Relaxed structures from a DFT study of interstitial W at the 90° Shockley partial in Si (Fd-3m)

They can include metastable forms and reference structures, such as a clean host or a free molecule. Learned potentials proposed many of the starting structures, and made any amorphous part.

The defect in the dipole's cell (Si576W, charge +1, net moment 1 μB), relaxed in r2SCAN:
577
Lattice="18.8602 -18.9094 0.0129 21.0645 18.9094 -0.0214 0 0 15.3992" pbc="T T T"
Si 19.638 -16.15 0.019
Si 21.826 -15.348 0.02
Si 15.069 -12.996 0.013
Si 21.736 -12.991 0.014
Si 17.292 -12.202 0.016
Si 23.921 -12.163 0.012
Si 10.546 -9.862 0.014
Si 17.262 -9.837 0.012
Si 23.898 -9.822 0.009
Si 19.489 -9.053 0.011
Si 19.521 -6.694 0.011
Si 26.128 -6.706 0
Si 28.341 -5.953 0.02
Si 8.26 -5.882 0.01
Si 15.072 -5.898 0.006
Si 21.75 -5.906 0.008
Si 28.396 -3.616 0.024
Si 15.172 -3.531 0.005
Si 21.852 -3.549 0.007
Si 3.678 -2.756 0.019
Si 17.448 -2.757 0.006
Si 24.093 -2.776 -0.004
Si 17.746 -0.408 0.015
Si 1.078 0.397 0.029
Si 19.987 0.4 -0.002
W 29.141 1 0.01
Si 20.261 2.749 0.007
Si 26.961 2.739 -0.002
Si 34.023 2.702 0.01
Si 7.338 2.79 0.003
Si 13.744 2.893 0.018
Si 22.51 3.549 0.007
Si 15.954 3.602 0.008
Si 36.229 3.551 -0.002
Si 16.015 5.937 0.009
Si 22.612 5.907 0.005
Si 29.348 5.875 0.011
Si 31.615 6.641 0
Si 18.224 6.711 0.003
Si 24.855 6.683 0.01
Si 24.89 9.05 0.003
Si 11.641 9.061 -0.01
Si 18.246 9.057 0.004
Si 13.848 9.818 0.022
Si 27.125 9.83 0.011
Si 20.453 9.851 -0.002
Si 20.42 12.206 -0.004
Si 27.103 12.207 0
Si 16.017 12.942 -0.009
Si 22.629 12.997 -0.005
Si 22.534 15.355 -0.007
Si 18.1 16.131 -0.008
Si 30.606 -2.915 0.136
Si 3.344 -0.398 0.081
Si 7.628 0.427 0.073
Si 29.33 3.48 0.091
Si 13.827 12.151 0.05
Si 13.351 0.611 0.265
Si 31.094 -0.692 0.677
Si 11.137 0.615 1.257
Si 33.305 -0.577 1.695
Si 11.722 -3.424 1.807
Si 10.577 2.865 1.761
Si 16.321 -16.146 1.941
Si 18.522 -15.344 1.944
Si 18.42 -12.988 1.939
Si 25.022 -12.96 1.924
Si 13.907 -12.245 1.938
Si 20.628 -12.199 1.937
Si 13.898 -9.856 1.93
Si 20.596 -9.844 1.934
Si 27.186 -9.821 1.908
Si 16.138 -9.058 1.94
Si 29.404 -9.099 1.928
Si 9.432 -9.04 1.943
Si 22.804 -9.047 1.935
Si 29.401 -6.779 1.936
Si 16.172 -6.683 1.942
Si 22.832 -6.698 1.933
Si 9.436 -6.634 1.93
Si 18.42 -5.906 1.938
Si 25.047 -5.923 1.925
Si 11.689 -5.824 1.87
Si 25.134 -3.574 1.928
Si 4.833 -3.533 1.948
Si 18.525 -3.543 1.941
Si 33.739 -2.874 1.93
Si 20.779 -2.751 1.932
Si 27.351 -2.824 1.935
Si 14.061 -2.702 1.91
Si 27.589 -0.48 1.909
Si 21.052 -0.4 1.918
Si 23.326 0.403 1.884
Si 37.709 0.405 1.914
Si 4.073 2.761 1.935
Si 16.968 2.752 1.936
Si 23.614 2.753 1.927
Si 32.785 3.407 1.922
Si 19.193 3.547 1.934
Si 6.224 3.607 1.906
Si 12.711 3.728 1.923
Si 32.734 5.814 1.922
Si 19.295 5.902 1.929
Si 25.975 5.889 1.934
Si 12.733 6.035 1.931
Si 14.949 6.734 1.934
Si 21.517 6.701 1.929
Si 8.34 6.766 1.863
Si 28.267 9.036 1.934
Si 14.954 9.061 1.942
Si 21.553 9.06 1.926
Si 17.151 9.846 1.928
Si 23.777 9.85 1.926
Si 17.117 12.189 1.926
Si 23.754 12.214 1.923
Si 19.308 12.988 1.922
Si 25.978 13.01 1.925
Si 19.211 15.338 1.915
Si 21.395 16.144 1.916
Si 21.08 18.502 1.926
Si 31.596 -6.023 2.016
Si 7.057 -2.705 1.957
Si 14.533 -0.373 2.011
Si 4.475 0.414 2.002
Si 16.752 0.399 1.962
Si 30.485 2.626 2.005
Si 25.899 3.518 1.956
Si 28.239 6.633 1.968
Si 31.581 -3.699 2.086
Si 6.789 -0.339 2.108
Si 29.83 0.303 2.365
Si 11.236 -0.342 3.466
Si 34.27 0.349 3.692
Si 9.466 3.681 3.696
Si 26.088 -9.073 3.841
Si 12.779 -9.03 3.847
Si 12.795 -6.63 3.825
Si 10.662 -2.649 3.755
Si 24.323 -0.407 3.826
Si 36.576 -0.415 3.785
Si 1.098 0.405 3.849
Si 26.548 0.378 3.807
Si 34.001 2.71 3.838
Si 13.685 2.782 3.829
Si 36.22 3.538 3.84
Si 9.447 6.006 3.765
Si 18.236 9.037 3.849
Si 24.906 9.07 3.849
Si 20.413 12.195 3.847
Si 27.147 12.256 3.845
Si 22.619 12.987 3.846
Si 22.518 15.344 3.84
Si 18.109 16.147 3.837
Si 19.644 -16.146 3.87
Si 21.83 -15.343 3.871
Si 15.068 -13.006 3.86
Si 21.732 -12.992 3.864
Si 17.291 -12.21 3.863
Si 23.924 -12.196 3.859
Si 10.549 -9.869 3.862
Si 23.888 -9.853 3.857
Si 17.265 -9.846 3.86
Si 19.49 -9.06 3.86
Si 19.524 -6.7 3.859
Si 26.091 -6.746 3.852
Si 28.304 -6.04 3.855
Si 15.058 -5.869 3.865
Si 21.749 -5.905 3.858
Si 8.323 -5.802 3.864
Si 28.321 -3.73 3.865
Si 34.816 -3.605 3.875
Si 15.132 -3.493 3.871
Si 21.856 -3.55 3.855
Si 8.311 -3.386 3.855
Si 3.654 -2.765 3.864
Si 24.084 -2.761 3.85
Si 17.428 -2.744 3.868
Si 3.331 -0.405 3.872
Si 17.729 -0.395 3.923
Si 13.435 0.424 3.905
Si 20 0.398 3.877
Si 20.269 2.75 3.858
Si 27 2.702 3.883
Si 7.291 2.892 3.858
Si 29.342 3.388 3.942
Si 15.903 3.548 3.857
Si 22.516 3.547 3.852
Si 29.369 5.801 3.896
Si 15.993 5.899 3.856
Si 22.622 5.91 3.85
Si 31.613 6.635 3.853
Si 18.206 6.687 3.853
Si 24.865 6.697 3.855
Si 11.64 6.769 3.853
Si 11.637 9.089 3.86
Si 13.856 9.807 3.874
Si 20.443 9.839 3.851
Si 27.148 9.863 3.853
Si 13.845 12.129 3.903
Si 16.018 12.959 3.857
Si 30.455 -2.869 4.004
Si 7.699 0.602 4.126
Si 29.874 -0.634 4.582
Si 9.905 0.605 5.125
Si 27.685 -0.617 5.583
Si 10.443 2.849 5.629
Si 11.714 -3.433 5.741
Si 33.436 -0.432 5.711
Si 37.695 0.398 5.712
Si 8.354 6.745 5.716
Si 21.099 18.51 5.747
Si 16.302 -16.153 5.791
Si 18.509 -15.355 5.796
Si 18.413 -12.997 5.792
Si 25.019 -12.946 5.798
Si 13.943 -12.203 5.784
Si 20.621 -12.208 5.791
Si 20.587 -9.853 5.788
Si 13.917 -9.828 5.771
Si 27.192 -9.831 5.762
Si 22.795 -9.062 5.782
Si 29.397 -9.067 5.794
Si 9.431 -9.045 5.787
Si 16.153 -9.046 5.783
Si 16.184 -6.679 5.78
Si 22.816 -6.716 5.785
Si 29.394 -6.744 5.802
Si 9.436 -6.644 5.785
Si 31.601 -6.008 5.828
Si 18.43 -5.905 5.783
Si 25.026 -5.948 5.779
Si 11.684 -5.831 5.764
Si 25.086 -3.613 5.785
Si 4.817 -3.549 5.78
Si 18.539 -3.547 5.782
Si 27.293 -2.903 5.777
Si 20.79 -2.751 5.782
Si 33.705 -2.796 5.779
Si 7.027 -2.708 5.772
Si 14.024 -2.696 5.821
Si 21.076 -0.402 5.79
Si 4.311 0.407 5.827
Si 23.315 0.404 5.771
Si 16.955 2.747 5.786
Si 4.073 2.772 5.786
Si 23.603 2.754 5.778
Si 19.188 3.539 5.78
Si 25.877 3.53 5.784
Si 32.861 3.514 5.786
Si 6.231 3.628 5.803
Si 12.656 3.582 5.756
Si 12.7 5.927 5.764
Si 19.293 5.898 5.778
Si 25.973 5.896 5.778
Si 32.787 5.886 5.775
Si 14.915 6.685 5.781
Si 21.518 6.691 5.776
Si 28.232 6.656 5.791
Si 14.94 9.022 5.791
Si 28.262 9.046 5.776
Si 21.552 9.052 5.774
Si 17.143 9.816 5.773
Si 23.776 9.842 5.774
Si 17.121 12.158 5.767
Si 23.748 12.205 5.769
Si 19.305 12.988 5.769
Si 25.97 12.996 5.768
Si 19.217 15.345 5.763
Si 21.404 16.148 5.766
Si 31.579 -3.684 5.87
Si 6.522 -0.374 5.887
Si 14.275 -0.335 5.95
Si 16.602 0.404 5.851
Si 30.641 2.676 5.871
Si 31.261 0.376 6.141
Si 9.812 -0.374 7.311
Si 10.41 -2.682 7.598
Si 26.752 0.34 7.583
Si 34.513 0.37 7.616
Si 9.463 3.674 7.589
Si 9.439 5.996 7.643
Si 19.633 -16.15 7.725
Si 21.823 -15.349 7.724
Si 15.071 -12.995 7.716
Si 21.734 -12.992 7.717
Si 17.292 -12.201 7.718
Si 23.92 -12.163 7.715
Si 10.551 -9.86 7.715
Si 17.263 -9.836 7.714
Si 23.897 -9.821 7.711
Si 19.489 -9.052 7.714
Si 12.787 -9.05 7.698
Si 26.104 -9.041 7.687
Si 12.818 -6.664 7.676
Si 19.522 -6.691 7.714
Si 26.126 -6.701 7.703
Si 8.26 -5.883 7.709
Si 15.076 -5.895 7.707
Si 21.75 -5.901 7.711
Si 28.338 -5.936 7.725
Si 28.384 -3.592 7.735
Si 34.816 -3.638 7.675
Si 8.185 -3.509 7.699
Si 15.177 -3.529 7.707
Si 21.858 -3.542 7.714
Si 3.677 -2.756 7.721
Si 17.454 -2.756 7.709
Si 24.091 -2.752 7.708
Si 17.759 -0.407 7.719
Si 24.446 -0.408 7.65
Si 36.721 -0.412 7.668
Si 1.068 0.396 7.739
Si 20.005 0.396 7.707
Si 20.264 2.747 7.706
Si 27.02 2.699 7.672
Si 34.015 2.706 7.715
Si 7.337 2.79 7.703
Si 13.744 2.892 7.717
Si 29.327 3.442 7.723
Si 22.511 3.544 7.704
Si 15.953 3.601 7.707
Si 36.223 3.551 7.706
Si 29.361 5.836 7.707
Si 16.015 5.936 7.708
Si 22.616 5.903 7.702
Si 31.609 6.649 7.696
Si 11.642 6.741 7.684
Si 18.223 6.711 7.703
Si 24.859 6.682 7.704
Si 24.891 9.049 7.7
Si 11.639 9.065 7.693
Si 18.246 9.058 7.703
Si 13.851 9.807 7.712
Si 27.127 9.828 7.704
Si 20.453 9.852 7.698
Si 13.834 12.135 7.732
Si 20.42 12.207 7.696
Si 27.103 12.205 7.696
Si 16.022 12.936 7.684
Si 22.628 12.998 7.697
Si 22.533 15.357 7.695
Si 18.108 16.134 7.685
Si 30.6 -2.874 7.828
Si 3.338 -0.398 7.786
Si 7.627 0.427 7.774
Si 13.353 0.61 7.964
Si 31.156 -0.631 8.285
Si 11.137 0.614 8.955
Si 33.323 -0.617 9.366
Si 11.723 -3.424 9.507
Si 10.578 2.865 9.46
Si 18.418 -12.99 9.642
Si 25.022 -12.96 9.625
Si 13.896 -12.253 9.638
Si 20.626 -12.198 9.64
Si 13.895 -9.86 9.63
Si 20.597 -9.842 9.636
Si 27.184 -9.821 9.609
Si 16.135 -9.061 9.641
Si 29.399 -9.091 9.631
Si 9.431 -9.04 9.64
Si 22.806 -9.041 9.637
Si 29.394 -6.768 9.641
Si 16.172 -6.684 9.644
Si 22.839 -6.69 9.635
Si 9.437 -6.635 9.63
Si 18.421 -5.905 9.641
Si 25.054 -5.905 9.629
Si 11.689 -5.823 9.569
Si 25.151 -3.552 9.634
Si 4.832 -3.535 9.648
Si 18.531 -3.542 9.646
Si 33.758 -2.903 9.616
Si 14.061 -2.701 9.609
Si 20.786 -2.749 9.64
Si 21.078 -0.399 9.632
Si 27.605 -0.416 9.625
Si 23.361 0.392 9.597
Si 37.68 0.399 9.632
Si 23.619 2.744 9.619
Si 4.073 2.761 9.636
Si 16.969 2.754 9.636
Si 32.73 3.393 9.628
Si 19.194 3.547 9.632
Si 25.902 3.503 9.609
Si 6.225 3.607 9.607
Si 12.712 3.727 9.621
Si 32.72 5.806 9.617
Si 19.295 5.902 9.628
Si 25.983 5.877 9.619
Si 12.733 6.034 9.63
Si 28.242 6.642 9.641
Si 14.949 6.733 9.632
Si 21.519 6.699 9.625
Si 8.34 6.766 9.564
Si 28.265 9.038 9.629
Si 14.954 9.06 9.639
Si 21.553 9.059 9.625
Si 17.151 9.847 9.628
Si 23.779 9.846 9.625
Si 17.115 12.191 9.626
Si 23.754 12.212 9.623
Si 19.306 12.99 9.622
Si 25.978 13.008 9.623
Si 19.207 15.34 9.615
Si 21.391 16.145 9.618
Si 21.061 18.502 9.638
Si 16.307 -16.149 9.651
Si 18.512 -15.347 9.651
Si 31.604 -6.056 9.693
Si 31.607 -3.746 9.726
Si 27.367 -2.775 9.664
Si 7.056 -2.706 9.657
Si 14.535 -0.374 9.71
Si 4.473 0.413 9.704
Si 16.755 0.4 9.662
Si 30.385 2.664 9.702
Si 6.788 -0.34 9.809
Si 29.821 0.358 9.871
Si 11.237 -0.342 11.164
Si 34.184 0.32 11.414
Si 9.467 3.68 11.395
Si 26.091 -9.065 11.541
Si 12.776 -9.032 11.546
Si 12.794 -6.631 11.525
Si 10.661 -2.649 11.454
Si 36.525 -0.423 11.507
Si 33.949 2.688 11.541
Si 13.686 2.782 11.528
Si 22.518 3.545 11.542
Si 36.184 3.523 11.546
Si 22.623 5.908 11.546
Si 9.448 6.004 11.464
Si 31.603 6.634 11.55
Si 24.869 6.685 11.544
Si 18.235 9.039 11.55
Si 24.908 9.062 11.546
Si 27.147 9.863 11.548
Si 20.411 12.195 11.547
Si 27.145 12.255 11.544
Si 22.618 12.986 11.546
Si 22.515 15.342 11.542
Si 18.102 16.146 11.54
Si 19.644 -16.146 11.57
Si 21.83 -15.341 11.571
Si 15.054 -13.019 11.56
Si 21.733 -12.99 11.564
Si 17.281 -12.217 11.564
Si 23.926 -12.192 11.559
Si 10.548 -9.87 11.562
Si 17.261 -9.851 11.561
Si 23.892 -9.847 11.557
Si 19.489 -9.06 11.561
Si 19.529 -6.699 11.56
Si 26.099 -6.735 11.553
Si 28.304 -6.009 11.565
Si 15.056 -5.871 11.565
Si 21.756 -5.899 11.56
Si 8.322 -5.803 11.563
Si 28.335 -3.69 11.586
Si 34.812 -3.61 11.578
Si 15.131 -3.493 11.571
Si 21.873 -3.544 11.56
Si 8.311 -3.387 11.554
Si 30.518 -2.945 11.645
Si 3.652 -2.767 11.564
Si 17.426 -2.744 11.568
Si 24.106 -2.746 11.562
Si 3.327 -0.407 11.573
Si 17.728 -0.395 11.624
Si 24.381 -0.397 11.554
Si 1.092 0.404 11.552
Si 13.435 0.424 11.602
Si 20 0.397 11.575
Si 26.626 0.381 11.603
Si 20.27 2.749 11.555
Si 26.976 2.715 11.56
Si 7.293 2.891 11.557
Si 29.284 3.448 11.634
Si 15.904 3.551 11.557
Si 29.35 5.839 11.589
Si 15.992 5.903 11.558
Si 18.206 6.689 11.552
Si 11.641 6.768 11.551
Si 11.637 9.087 11.556
Si 13.857 9.803 11.572
Si 20.443 9.839 11.55
Si 13.845 12.123 11.597
Si 16.016 12.955 11.561
Si 7.702 0.601 11.824
Si 30.051 -0.682 11.959
Si 9.907 0.605 12.824
Si 28.048 -0.455 13.327
Si 10.444 2.849 13.328
Si 11.712 -3.434 13.44
Si 37.675 0.392 13.413
Si 8.355 6.744 13.414
Si 21.088 18.508 13.448
Si 16.298 -16.156 13.484
Si 18.507 -15.355 13.491
Si 18.414 -12.995 13.49
Si 25.021 -12.946 13.496
Si 13.918 -12.233 13.484
Si 20.624 -12.201 13.489
Si 13.902 -9.848 13.47
Si 20.596 -9.843 13.487
Si 27.193 -9.833 13.459
Si 16.142 -9.059 13.482
Si 29.398 -9.072 13.49
Si 9.429 -9.046 13.486
Si 22.807 -9.043 13.481
Si 29.396 -6.75 13.496
Si 16.178 -6.689 13.478
Si 22.843 -6.689 13.484
Si 9.434 -6.644 13.485
Si 31.604 -6.023 13.529
Si 18.425 -5.911 13.481
Si 25.061 -5.902 13.478
Si 11.683 -5.831 13.463
Si 4.817 -3.55 13.48
Si 18.535 -3.551 13.48
Si 25.173 -3.551 13.481
Si 20.786 -2.754 13.478
Si 33.701 -2.796 13.489
Si 7.027 -2.709 13.471
Si 14.021 -2.696 13.519
Si 27.385 -2.749 13.508
Si 21.068 -0.405 13.492
Si 33.343 -0.438 13.484
Si 4.315 0.407 13.522
Si 16.595 0.406 13.547
Si 23.307 0.41 13.455
Si 30.508 2.635 13.539
Si 16.956 2.748 13.485
Si 4.076 2.771 13.483
Si 23.593 2.759 13.478
Si 32.793 3.446 13.511
Si 19.19 3.541 13.477
Si 25.864 3.525 13.463
Si 6.234 3.628 13.501
Si 12.658 3.582 13.455
Si 32.751 5.841 13.473
Si 12.702 5.927 13.462
Si 19.293 5.899 13.477
Si 25.962 5.894 13.484
Si 14.915 6.69 13.483
Si 21.519 6.692 13.473
Si 28.213 6.669 13.483
Si 14.937 9.029 13.496
Si 21.552 9.051 13.472
Si 28.256 9.057 13.481
Si 17.142 9.817 13.476
Si 23.777 9.837 13.472
Si 17.117 12.16 13.473
Si 23.749 12.202 13.468
Si 19.302 12.987 13.471
Si 25.97 12.994 13.468
Si 19.21 15.344 13.466
Si 21.398 16.146 13.468
Si 31.589 -3.703 13.564
Si 6.525 -0.374 13.584
Si 14.27 -0.334 13.648
Si 31.052 0.298 13.791
Si 9.813 -0.374 15.011
Si 10.41 -2.682 15.297
Si 24.4 -0.431 15.339
Si 26.675 0.388 15.348
Si 34.492 0.372 15.332
Si 9.463 3.674 15.288
Si 9.44 5.996 15.342
Si 12.785 -9.055 15.397
Si 26.105 -9.044 15.384
Si 12.815 -6.667 15.374
Si 34.801 -3.63 15.39
Si 8.185 -3.509 15.398
Si 36.706 -0.417 15.374
Si 11.644 6.738 15.382
